Relaxed structures: P21/c Bi2O3(010) on Pbam Ca2SnO4(010)

2 cells of Bi2O3(010) on 4 of Ca2SnO4(010), with [100] along [100]; the film is strained by −2.0% and −4.9% in the plane and +3.4% along its normal. The learned potential PET-MAD placed the film on the substrate, for up to three pairs of terminations. DFT then relaxed up to 6 Å on each side of the interface, with the rest of the substrate held and the rest of the film rigid, and the same atoms of each slab alone.

The interface (40 Bi, 32 Ca, 124 O and 16 Sn atoms), relaxed in r2SCAN+rVV10:
212
Lattice="0 5.7479 0 -13.0717 0 0 0 0 53.76" pbc="T T F"
O -11.44 3.879 6.995
O -8.172 3.879 6.995
O -4.905 3.879 6.995
O -1.637 3.879 6.995
Ca -9.806 5.237 7.232
Ca -6.538 5.237 7.232
Ca -3.27 5.237 7.232
Ca -0.002 5.237 7.232
O -9.804 1.515 8.3
O -6.536 1.515 8.3
O -3.268 1.515 8.3
O 0 1.515 8.3
Sn -11.438 2.851 8.731
Sn -8.17 2.851 8.731
Sn -4.902 2.851 8.731
Sn -1.634 2.851 8.731
O -9.804 4.139 9.311
O -6.537 4.139 9.311
O -3.269 4.139 9.311
O -0.001 4.139 9.311
Ca -9.803 0.41 10.552
Ca -6.535 0.41 10.552
Ca -3.267 0.41 10.552
Ca 0.001 0.41 10.552
O -11.438 2.075 10.613
O -8.17 2.075 10.613
O -4.902 2.075 10.613
O -1.634 2.075 10.613
O -11.439 4.96 11.729
O -8.171 4.96 11.729
O -4.903 4.96 11.729
O -1.635 4.96 11.729
Ca -9.804 3.277 11.826
Ca -6.536 3.277 11.826
Ca -3.268 3.277 11.826
Ca 0 3.277 11.826
O -9.804 1.305 13.109
O -6.536 1.305 13.109
O -3.268 1.305 13.109
O 0 1.305 13.109
Sn -11.438 0 13.584
Sn -8.17 0 13.584
Sn -4.902 0 13.584
Sn -1.634 0 13.584
O -9.804 4.443 14.06
O -6.536 4.443 14.06
O -3.268 4.443 14.06
O 0 4.443 14.06
Ca -9.804 2.471 15.343
Ca -6.536 2.471 15.343
Ca -3.268 2.471 15.343
Ca 0 2.471 15.343
O -11.438 0.786 15.455
O -8.17 0.786 15.455
O -4.902 0.786 15.455
O -1.634 0.786 15.455
O -11.438 3.66 16.554
O -8.17 3.66 16.554
O -4.902 3.66 16.554
O -1.634 3.66 16.554
Ca -9.804 5.345 16.666
Ca -6.536 5.345 16.666
Ca -3.268 5.345 16.666
Ca 0 5.345 16.666
O -9.804 1.569 17.949
O -6.536 1.569 17.949
O -3.268 1.569 17.949
O 0 1.569 17.949
Sn -11.438 2.874 18.425
Sn -8.17 2.874 18.425
Sn -4.902 2.874 18.425
Sn -1.634 2.874 18.425
O -9.804 4.179 18.9
O -6.536 4.179 18.9
O -3.268 4.179 18.9
O 0 4.179 18.9
Ca -6.518 0.411 20.186
Ca -3.27 0.392 20.192
Ca -0.008 0.382 20.161
Ca -9.809 0.451 20.199
O -11.466 2.103 20.295
O -8.165 2.103 20.279
O -4.886 2.089 20.283
O -1.625 2.077 20.3
O -8.155 4.985 21.348
Ca -9.806 3.359 21.369
O -4.884 4.948 21.411
O -1.624 4.912 21.402
O -11.479 5.002 21.417
Ca -6.533 3.285 21.504
Ca -3.281 3.257 21.489
Ca -13.062 3.24 21.62
O -6.495 1.259 22.625
O -9.788 1.381 22.639
O -3.252 1.249 22.781
O -0.061 1.292 22.931
Sn -8.132 0.09 23.191
Sn -4.94 0.005 23.287
Sn -11.422 0.067 23.284
Sn -1.647 5.684 23.25
O -9.76 4.566 23.613
O -6.567 4.446 23.74
O -3.34 4.367 23.749
O -13.036 4.471 23.838
Ca -9.745 2.66 24.633
O -8.105 1.106 24.928
Ca -3.265 2.336 24.907
O -5.014 1.069 25.049
O -11.139 1.015 25.057
O -1.85 0.625 25.154
Ca -6.558 2.736 25.296
Ca -13.056 1.697 25.602
Bi -1.498 4.483 26.421
O -8.447 3.015 26.691
Bi -9.072 0.776 26.958
O -0.126 0.001 27.24
Bi -4.785 0.227 27.322
O -3.179 1.975 27.371
O -5.582 3.446 27.44
O -7.244 0.005 27.62
O -0.429 2.862 27.668
O -2.895 4.867 27.937
Bi -11.195 3.026 28.366
Bi -7.663 3.837 28.509
O -9.692 4.814 28.574
Bi -1.078 1.198 28.823
Bi -4.114 2.99 28.943
O -9.389 1.859 29.094
O -4.954 1.032 29.359
O -12.056 1.299 29.406
O -11.632 3.98 30.187
Bi -10.339 0.117 30.314
O -1.63 2.469 30.928
O -8.095 5.343 30.945
Bi -7.151 1.596 31.055
Bi -0.745 4.431 31.079
O -8.705 2.49 32.239
Bi -11.059 2.579 32.242
O -12.697 0.565 32.335
O -6.161 3.439 32.335
Bi -4.463 5.431 32.253
O -2.208 5.312 32.442
O -6.414 0.735 32.862
O -3.836 1.662 32.932
O -12.95 3.609 32.862
O -10.371 4.536 32.932
Bi -1.557 1.583 32.976
Bi -8.093 4.456 32.976
Bi -5.407 2.587 34.152
Bi -11.943 5.461 34.152
O -10.931 1.687 34.268
O -4.395 4.561 34.268
O -1.127 0.249 35.091
O -7.663 3.123 35.091
Bi -8.673 1.148 35.21
Bi -2.138 4.022 35.21
Bi -4.822 0.147 36.385
O -7.103 0.228 36.434
Bi -11.357 3.021 36.385
O -0.567 3.102 36.434
O -3.142 2.171 36.5
O -9.678 5.045 36.5
O -9.43 2.001 37.026
O -2.894 4.875 37.026
O -12.003 1.069 37.094
Bi -1.209 1.149 37.141
O -5.467 3.943 37.094
Bi -7.745 4.023 37.141
Bi -10.431 0.146 38.317
Bi -3.895 3.021 38.317
O -4.909 1.047 38.438
O -11.445 3.921 38.438
O -1.642 2.483 39.256
O -8.178 5.357 39.256
Bi -7.163 1.583 39.375
Bi -0.627 4.457 39.375
O -8.737 2.506 40.59
Bi -11.016 2.586 40.55
O -2.201 5.38 40.59
Bi -4.48 5.46 40.55
O -12.697 0.565 40.666
O -6.161 3.439 40.666
O -6.414 0.735 41.194
O -12.95 3.609 41.194
Bi -1.557 1.583 41.308
O -3.836 1.662 41.263
O -10.371 4.536 41.263
Bi -8.093 4.456 41.308
Bi -5.382 2.594 42.467
Bi -11.918 5.468 42.467
O -10.922 1.662 42.564
O -4.386 4.536 42.564
O -1.096 0.314 43.573
Bi -8.726 1.164 43.602
O -7.632 3.188 43.573
Bi -2.19 4.038 43.602
O -3.21 2.269 44.8
O -9.745 5.143 44.8
O -7.214 0.203 44.864
Bi -4.959 0.27 44.858
Bi -11.495 3.144 44.858
O -0.678 3.077 44.864
O -9.498 2.114 45.314
O -2.962 4.988 45.314
Bi -1.304 1.108 45.516
Bi -7.84 3.982 45.516
O -12.065 1.156 45.643
O -5.529 4.03 45.643
Bi -10.505 0.196 46.636
Bi -3.969 3.07 46.636
O -4.937 1.218 46.74
O -11.473 4.092 46.74

The strained slab of P21/c Bi2O3(010) alone (40 Bi and 60 O atoms), relaxed in r2SCAN+rVV10:
100
Lattice="0 5.7479 0 -13.0717 0 0 0 0 33.6" pbc="T T F"
O -1.101 0.083 6.835
O -7.637 2.957 6.835
Bi -8.598 1.093 6.941
Bi -2.062 3.967 6.941
O -7.037 0.153 7.941
O -0.501 3.027 7.94
Bi -4.723 0.194 8.051
Bi -11.259 3.068 8.051
O -3.05 2.078 8.253
O -9.586 4.952 8.253
Bi -1.061 1.031 8.71
O -11.871 1.091 8.67
Bi -7.597 3.905 8.71
O -5.335 3.965 8.671
O -9.358 1.912 8.769
O -2.822 4.785 8.769
Bi -10.38 0.134 9.965
O -4.934 1.002 9.976
Bi -3.844 3.008 9.965
O -11.47 3.876 9.976
O -1.635 2.511 10.999
O -8.171 5.385 10.999
Bi -7.186 1.583 11.104
Bi -0.65 4.457 11.104
O -8.714 2.492 12.341
Bi -11.003 2.581 12.281
O -2.178 5.366 12.341
Bi -4.467 5.455 12.281
O -12.681 0.576 12.371
O -6.146 3.45 12.371
O -6.399 0.747 12.899
O -12.935 3.621 12.899
Bi -1.542 1.594 13.013
O -3.82 1.673 12.968
O -10.356 4.547 12.968
Bi -8.077 4.468 13.013
Bi -5.392 2.599 14.189
Bi -11.928 5.473 14.189
O -10.916 1.699 14.305
O -4.38 4.573 14.305
O -1.112 0.261 15.127
O -7.648 3.135 15.127
Bi -8.658 1.16 15.246
Bi -2.122 4.034 15.246
Bi -4.806 0.159 16.421
Bi -11.342 3.033 16.421
O -7.088 0.24 16.47
O -3.127 2.183 16.536
O -0.552 3.114 16.47
O -9.662 5.057 16.536
O -11.988 1.081 17.131
O -9.415 2.013 17.063
O -5.452 3.954 17.131
O -2.879 4.887 17.063
Bi -1.194 1.161 17.178
Bi -7.73 4.035 17.178
Bi -10.416 0.158 18.354
Bi -3.88 3.032 18.354
O -4.894 1.058 18.474
O -11.43 3.932 18.474
O -1.627 2.495 19.292
O -8.163 5.369 19.292
Bi -7.148 1.594 19.411
Bi -0.612 4.468 19.411
O -8.722 2.517 20.626
Bi -11.001 2.598 20.587
O -2.186 5.391 20.626
Bi -4.465 5.472 20.587
O -12.681 0.576 20.703
O -6.146 3.45 20.703
O -6.399 0.747 21.23
O -12.935 3.621 21.23
Bi -1.542 1.594 21.344
O -3.82 1.673 21.3
O -10.356 4.547 21.3
Bi -8.077 4.468 21.344
Bi -5.367 2.606 22.503
Bi -11.902 5.479 22.503
O -10.907 1.674 22.6
O -4.371 4.548 22.6
O -1.081 0.326 23.61
Bi -8.711 1.175 23.638
O -7.616 3.2 23.61
Bi -2.175 4.049 23.638
O -3.194 2.281 24.836
O -9.73 5.155 24.836
O -7.198 0.214 24.9
Bi -4.944 0.282 24.894
O -0.662 3.088 24.9
Bi -11.48 3.155 24.894
O -9.483 2.126 25.35
O -2.947 5 25.35
Bi -1.288 1.12 25.552
Bi -7.824 3.994 25.552
O -12.05 1.168 25.679
O -5.514 4.042 25.679
Bi -10.49 0.208 26.673
Bi -3.954 3.082 26.673
O -4.922 1.23 26.776
O -11.458 4.104 26.776

The interface (40 Bi, 32 Ca, 124 O and 16 Sn atoms), relaxed in r2SCAN+rVV10:
212
Lattice="0 5.7479 0 -13.0717 0 0 0 0 53.76" pbc="T T F"
O -9.804 1.084 6.989
O -6.536 1.084 6.989
O -3.268 1.084 6.989
O 0 1.084 6.989
Sn -11.439 5.712 7.6
Sn -8.171 5.712 7.6
Sn -4.903 5.712 7.6
Sn -1.635 5.712 7.6
O -9.804 4.421 7.968
O -6.536 4.421 7.968
O -3.268 4.421 7.968
O 0 4.421 7.968
Ca -9.804 2.467 9.17
Ca -6.536 2.467 9.17
Ca -3.268 2.467 9.17
Ca 0 2.467 9.17
O -11.439 0.795 9.425
O -8.171 0.795 9.425
O -4.904 0.795 9.425
O -1.635 0.795 9.425
O -11.44 3.655 10.437
O -8.172 3.655 10.437
O -4.904 3.655 10.437
O -1.636 3.655 10.437
Ca -9.805 5.342 10.622
Ca -6.537 5.342 10.622
Ca -3.269 5.342 10.622
Ca -0.001 5.342 10.622
O -9.804 1.569 11.868
O -6.536 1.569 11.868
O -3.268 1.569 11.868
O 0 1.569 11.868
Sn -11.438 2.874 12.31
Sn -8.17 2.874 12.31
Sn -4.902 2.874 12.31
Sn -1.634 2.874 12.31
O -9.804 4.179 12.785
O -6.536 4.179 12.785
O -3.268 4.179 12.785
O 0 4.179 12.785
Ca -9.804 0.403 14.069
Ca -6.536 0.403 14.069
Ca -3.268 0.403 14.069
Ca 0 0.403 14.069
O -11.438 2.088 14.181
O -8.17 2.088 14.181
O -4.902 2.088 14.181
O -1.634 2.088 14.181
O -11.438 4.962 15.28
O -8.17 4.962 15.28
O -4.902 4.962 15.28
O -1.634 4.962 15.28
Ca -9.804 3.277 15.392
Ca -6.536 3.277 15.392
Ca -3.268 3.277 15.392
Ca 0 3.277 15.392
O -9.804 1.305 16.675
O -6.536 1.305 16.675
O -3.268 1.305 16.675
O 0 1.305 16.675
Sn -11.438 0 17.15
Sn -8.17 0 17.15
Sn -4.902 0 17.15
Sn -1.634 0 17.15
O -9.804 4.443 17.626
O -6.536 4.443 17.626
O -3.268 4.443 17.626
O 0 4.443 17.626
Ca -9.804 2.471 18.909
Ca -6.536 2.471 18.909
Ca -3.268 2.471 18.909
Ca 0 2.471 18.909
O -11.438 0.786 19.021
O -8.17 0.786 19.021
O -4.902 0.786 19.021
O -1.634 0.786 19.021
O -1.618 3.645 20.084
O -11.424 3.656 20.135
O -8.18 3.666 20.124
O -4.908 3.662 20.097
Ca -13.06 5.339 20.221
Ca -3.262 5.331 20.19
Ca -9.807 5.353 20.233
Ca -6.541 5.35 20.215
O -13.021 1.562 21.507
O -6.552 1.595 21.513
O -3.279 1.561 21.473
O -9.794 1.598 21.562
Sn -1.596 2.837 21.935
Sn -11.435 2.904 22.03
Sn -8.171 2.926 22.011
Sn -4.912 2.886 21.962
O -3.229 4.136 22.391
O -6.534 4.223 22.42
O -0.003 4.185 22.43
O -9.814 4.228 22.471
Ca -3.253 0.357 23.627
Ca -9.837 0.482 23.696
Ca -6.485 0.471 23.676
Ca -13.057 0.364 23.765
O -4.915 2.116 23.848
O -1.592 2.063 23.799
O -11.437 2.162 23.946
O -8.145 2.229 23.925
Ca -3.244 3.325 24.737
O -4.793 4.999 24.779
O -1.643 5.01 24.903
Ca -6.496 3.67 25.048
O -8.206 5.236 24.988
Ca -0.057 3.354 25.13
Ca -9.813 3.591 25.108
O -11.47 5.059 25.063
Bi -8.268 1.266 26.634
O -1.714 2.816 26.738
Bi -2.518 4.956 27.069
O -6.946 3.006 27.256
O -6.704 0.246 27.432
O -9.736 3.679 27.569
Bi -11.406 5.573 27.615
O -0.723 5.708 27.753
O -12.025 2.047 27.876
Bi -4.702 2.628 28.3
O -9.439 0.794 28.362
O -3.168 0.876 28.567
Bi -1.142 1.93 28.605
Bi -7.588 4.502 28.676
O -2.894 3.817 29.101
Bi -10.556 2.773 29.294
O -5.515 4.35 29.32
O -11.57 4.702 29.641
O -5.162 1.693 30.13
Bi -3.883 5.57 30.305
O -8.262 3.19 30.948
O -1.645 0.35 30.951
Bi -7.361 1.232 31.079
Bi -0.698 4.095 31.07
Bi -11.071 0.239 32.239
Bi -4.594 3.095 32.246
O -12.769 2.236 32.337
O -2.253 3.193 32.281
O -6.233 5.11 32.337
O -8.815 0.357 32.436
O -3.908 1.139 32.934
O -6.487 2.065 32.864
O -10.444 4.013 32.934
O -13.022 4.939 32.864
Bi -1.629 1.218 32.978
Bi -8.165 4.092 32.978
Bi -5.48 0.213 34.154
Bi -12.015 3.087 34.154
O -11.003 1.113 34.27
O -4.467 3.987 34.27
O -1.199 2.551 35.093
O -7.735 5.425 35.093
Bi -8.746 1.652 35.212
Bi -2.21 4.526 35.212
O -7.175 2.572 36.436
Bi -4.894 2.653 36.387
O -0.639 5.446 36.436
Bi -11.43 5.527 36.387
O -3.214 0.629 36.502
O -9.75 3.503 36.502
O -9.502 0.799 37.028
O -2.967 3.673 37.028
O -12.075 1.732 37.096
Bi -1.282 1.651 37.143
Bi -7.817 4.525 37.143
O -5.539 4.606 37.096
Bi -10.503 2.654 38.319
Bi -3.967 5.528 38.319
O -4.982 1.754 38.44
O -11.518 4.628 38.44
O -1.714 0.317 39.258
O -8.25 3.191 39.258
Bi -7.236 1.218 39.377
Bi -0.7 4.092 39.377
Bi -11.088 0.214 40.553
O -8.809 0.295 40.591
Bi -4.552 3.088 40.553
O -2.274 3.169 40.591
O -12.769 2.236 40.668
O -6.233 5.11 40.668
O -6.487 2.065 41.196
O -13.022 4.939 41.196
O -3.908 1.139 41.265
Bi -1.629 1.218 41.31
O -10.444 4.013 41.265
Bi -8.165 4.092 41.31
Bi -5.454 0.207 42.469
Bi -11.99 3.081 42.469
O -10.994 1.138 42.566
O -4.458 4.012 42.566
Bi -8.798 1.637 43.604
O -1.168 2.486 43.575
Bi -2.263 4.511 43.604
O -7.704 5.36 43.575
O -3.282 0.531 44.802
O -9.818 3.405 44.802
Bi -5.032 2.531 44.86
O -7.286 2.598 44.866
Bi -11.568 5.404 44.86
O -0.75 5.472 44.866
O -9.57 0.686 45.316
O -3.034 3.56 45.316
Bi -1.376 1.692 45.518
Bi -7.912 4.566 45.518
O -12.138 1.644 45.645
O -5.602 4.518 45.645
Bi -10.577 2.604 46.638
Bi -4.041 5.479 46.638
O -5.01 1.583 46.742
O -11.546 4.457 46.742

The interface (40 Bi, 32 Ca, 124 O and 16 Sn atoms), relaxed in r2SCAN+rVV10:
212
Lattice="0 5.7479 0 -13.0717 0 0 0 0 53.76" pbc="T T F"
O -11.438 0.706 7.014
O -8.17 0.706 7.014
O -4.902 0.706 7.014
O -1.634 0.706 7.014
Ca -9.803 2.175 7.016
Ca -6.535 2.175 7.016
Ca -3.267 2.175 7.016
Ca 0.001 2.175 7.016
O -11.438 3.589 7.993
O -8.17 3.589 7.993
O -4.902 3.589 7.993
O -1.634 3.589 7.993
Ca -9.803 5.294 8.142
Ca -6.535 5.294 8.142
Ca -3.267 5.294 8.142
Ca 0.001 5.294 8.142
O -9.804 1.556 9.462
O -6.537 1.556 9.462
O -3.269 1.556 9.462
O -0.001 1.556 9.462
Sn -11.438 2.86 9.898
Sn -8.17 2.86 9.898
Sn -4.902 2.86 9.898
Sn -1.634 2.86 9.898
O -9.804 4.165 10.372
O -6.536 4.165 10.372
O -3.268 4.165 10.372
O 0 4.165 10.372
Ca -9.804 0.403 11.655
Ca -6.536 0.403 11.655
Ca -3.268 0.403 11.655
Ca 0 0.403 11.655
O -11.438 2.088 11.767
O -8.17 2.088 11.767
O -4.902 2.088 11.767
O -1.634 2.088 11.767
O -11.438 4.962 12.866
O -8.17 4.962 12.866
O -4.902 4.962 12.866
O -1.634 4.962 12.866
Ca -9.804 3.277 12.978
Ca -6.536 3.277 12.978
Ca -3.268 3.277 12.978
Ca 0 3.277 12.978
O -9.804 1.305 14.261
O -6.536 1.305 14.261
O -3.268 1.305 14.261
O 0 1.305 14.261
Sn -11.438 0 14.736
Sn -8.17 0 14.736
Sn -4.902 0 14.736
Sn -1.634 0 14.736
O -9.804 4.443 15.212
O -6.536 4.443 15.212
O -3.268 4.443 15.212
O 0 4.443 15.212
Ca -9.804 2.471 16.495
Ca -6.536 2.471 16.495
Ca -3.268 2.471 16.495
Ca 0 2.471 16.495
O -11.438 0.786 16.607
O -8.17 0.786 16.607
O -4.902 0.786 16.607
O -1.634 0.786 16.607
O -11.438 3.66 17.706
O -8.17 3.66 17.706
O -4.902 3.66 17.706
O -1.634 3.66 17.706
Ca -9.804 5.345 17.818
Ca -6.536 5.345 17.818
Ca -3.268 5.345 17.818
Ca 0 5.345 17.818
O -9.804 1.569 19.101
O -6.536 1.569 19.101
O -3.268 1.569 19.101
O 0 1.569 19.101
Sn -11.438 2.874 19.577
Sn -8.17 2.874 19.577
Sn -4.902 2.874 19.577
Sn -1.634 2.874 19.577
O -13.064 4.182 20.039
O -9.815 4.185 20.027
O -6.532 4.172 20.026
O -3.268 4.172 20.014
Ca -6.539 0.415 21.246
Ca -3.252 0.4 21.234
Ca -13.045 0.388 21.34
Ca -9.842 0.401 21.318
O -4.896 2.094 21.448
O -1.63 2.079 21.447
O -11.44 2.1 21.459
O -8.178 2.093 21.454
O -1.65 4.926 22.431
O -8.169 4.966 22.418
O -4.878 4.984 22.427
Ca -13.068 3.247 22.713
Ca -6.53 3.302 22.663
Ca -3.276 3.274 22.685
O -11.441 4.95 22.659
Ca -9.805 3.278 22.765
O -0.042 1.231 23.945
O -9.823 1.309 23.942
O -6.533 1.336 23.863
O -3.239 1.334 23.908
Sn -8.19 0.098 24.205
Sn -4.871 0.103 24.231
Sn -1.649 5.72 24.256
Sn -11.423 5.72 24.57
O -6.49 4.668 24.737
O -0.13 4.45 24.871
O -9.656 4.602 24.916
O -3.299 4.656 24.874
O -11.776 0.616 26.475
Bi -0.26 2.461 26.614
O -5.969 2.946 26.922
Bi -6.888 4.802 27.098
O -11.617 3.315 27.401
O -5.146 0.132 27.64
Bi -2.767 0.155 27.831
O -1.079 4.053 27.998
Bi -9.333 2.886 28.105
Bi -12.069 5.209 28.318
O -0.813 1.337 28.444
O -7.724 1.071 28.457
O -3.394 2.115 28.458
Bi -5.677 1.979 28.729
O -9.931 4.899 28.694
O -7.475 3.992 29.129
Bi -1.883 3.072 29.722
O -2.956 5.053 29.745
O -9.828 2.073 29.979
Bi -8.526 0.083 30.114
O -12.78 3.557 30.877
O -6.331 0.532 30.972
Bi -11.931 1.536 31.045
Bi -5.32 4.342 31.05
Bi -2.608 0.521 32.22
Bi -9.182 3.375 32.221
O -4.298 2.514 32.312
O -6.851 3.462 32.253
O -10.834 5.388 32.312
O -0.347 0.637 32.393
O -11.087 2.344 32.84
O -4.551 5.218 32.84
O -8.509 1.417 32.909
O -1.973 4.292 32.909
Bi -6.23 1.497 32.953
Bi -12.766 4.371 32.953
Bi -10.08 0.492 34.129
Bi -3.544 3.366 34.129
O -2.532 1.392 34.245
O -9.068 4.266 34.245
O -5.8 2.83 35.068
O -12.336 5.704 35.068
Bi -0.275 1.931 35.187
Bi -6.811 4.805 35.187
Bi -2.959 0.058 36.362
O -11.776 2.851 36.411
Bi -9.495 2.932 36.362
O -5.24 5.725 36.411
O -7.815 0.908 36.477
O -1.279 3.782 36.477
O -1.032 1.078 37.003
O -7.567 3.952 37.003
Bi -5.882 1.93 37.118
O -3.604 2.01 37.071
Bi -12.418 4.804 37.118
O -10.14 4.884 37.071
Bi -8.568 0.059 38.294
Bi -2.032 2.933 38.294
O -9.582 2.032 38.415
O -3.047 4.906 38.415
O -6.315 0.596 39.233
O -12.851 3.47 39.233
Bi -11.836 1.496 39.352
Bi -5.301 4.37 39.352
Bi -2.617 0.493 40.527
Bi -9.153 3.367 40.527
O -0.339 0.573 40.567
O -4.298 2.514 40.643
O -6.874 3.447 40.567
O -10.834 5.388 40.643
O -8.509 1.417 41.24
O -11.087 2.344 41.171
O -1.973 4.292 41.24
O -4.551 5.218 41.171
Bi -6.23 1.497 41.285
Bi -12.766 4.371 41.285
Bi -10.055 0.485 42.444
Bi -3.519 3.359 42.444
O -2.523 1.417 42.541
O -9.059 4.291 42.541
Bi -0.327 1.915 43.579
O -5.769 2.765 43.55
Bi -6.863 4.789 43.579
O -12.305 5.639 43.55
O -5.351 0.002 44.841
O -7.883 0.81 44.777
Bi -9.633 2.809 44.835
O -11.887 2.876 44.841
O -1.347 3.684 44.777
Bi -3.097 5.683 44.835
O -1.099 0.965 45.291
O -7.635 3.839 45.291
Bi -5.977 1.971 45.493
Bi -12.513 4.845 45.493
O -3.667 1.923 45.62
O -10.203 4.797 45.62
Bi -8.642 0.009 46.613
Bi -2.106 2.883 46.613
O -9.61 1.861 46.717
O -3.075 4.735 46.717
